Relaxed surfaces of ZrS (C2/m)

Miller indices refer to the conventional cell with roughly a = 11.6 Å, b = 5.1 Å, c = 7.2 Å, beta = 107.5°. A slab's termination, or an adsorbate's site, needn't be the most stable one. Unless it was free, the lattice is the bulk crystal's, which may come from another functional.

A (010) slab (25 S and 25 Zr atoms), relaxed in r2SCAN:
50
Lattice="7.1069 0 0 -3.416 10.7765 0 0 0 25.3195" pbc="T T F"
S 0 0 6.903
S 3.603 3.494 7.33
S 0.088 7.282 7.33
S 0.048 3.58 7.379
S 3.643 7.196 7.379
Zr 1.792 1.713 7.695
Zr 5.394 1.724 7.709
Zr -1.703 9.053 7.709
Zr 1.899 9.064 7.695
Zr -1.708 5.388 7.883
Zr 3.553 0 10.014
Zr 3.649 3.612 10.046
Zr -0.075 3.692 10.004
S 1.845 5.388 10.044
Zr 3.765 7.084 10.004
Zr 0.042 7.165 10.046
S 5.46 1.67 10.146
S 1.74 1.842 10.121
S 1.951 8.934 10.121
S -1.769 9.106 10.146
S 0 0 12.66
Zr 1.932 1.718 12.66
Zr 5.32 1.803 12.66
S 0.105 3.595 12.66
S 3.522 3.721 12.66
Zr -1.708 5.388 12.66
S 0.169 7.056 12.66
S 3.586 7.182 12.66
Zr -1.629 8.974 12.66
Zr 1.759 9.059 12.66
S 5.46 1.67 15.174
S 1.74 1.842 15.198
S 1.951 8.934 15.198
S -1.769 9.106 15.174
Zr 3.553 0 15.305
Zr 3.649 3.612 15.274
Zr -0.075 3.692 15.315
S 1.845 5.388 15.275
Zr 3.765 7.084 15.315
Zr 0.042 7.165 15.274
Zr -1.708 5.388 17.437
Zr 1.792 1.713 17.624
Zr 5.394 1.724 17.611
Zr -1.703 9.053 17.611
Zr 1.899 9.064 17.624
S 0.048 3.58 17.941
S 3.643 7.196 17.941
S 3.603 3.494 17.989
S 0.088 7.282 17.989
S 0 0 18.416

A (20-1) slab (15 S and 15 Zr atoms), relaxed in r2SCAN with the first 10 atoms held:
30
Lattice="5.1597 0 0 2.5799 7.531 0 0 0 27.7666" pbc="T T F"
S 2.58 0 12.616
S 5.16 2.381 12.624
Zr 2.58 2.519 12.646
Zr 5.16 5.012 12.585
S 2.58 5.15 12.607
Zr 2.58 4.744 15.134
S 2.58 7.418 15.136
Zr 2.58 0.221 15.182
Zr 5.16 2.483 15.158
S 5.16 5.078 15.179
S 2.58 0.016 7.373
S 2.58 5.107 7.409
S 5.16 2.583 7.486
Zr 5.16 0.12 7.784
Zr 5.16 5.023 8.009
S 2.58 2.521 10.029
Zr 5.16 7.503 10.033
Zr 5.16 2.653 10.064
Zr 2.58 5.049 10.053
S 5.16 0.088 10.265
S 5.16 2.641 17.693
S 2.58 4.92 17.682
S 5.16 7.318 17.657
Zr 2.58 7.496 17.806
Zr 2.58 2.385 17.943
Zr 5.16 2.457 20.12
Zr 2.58 4.965 20.085
Zr 5.16 7.453 20.053
S 2.58 2.394 20.615
S 5.16 4.998 20.814
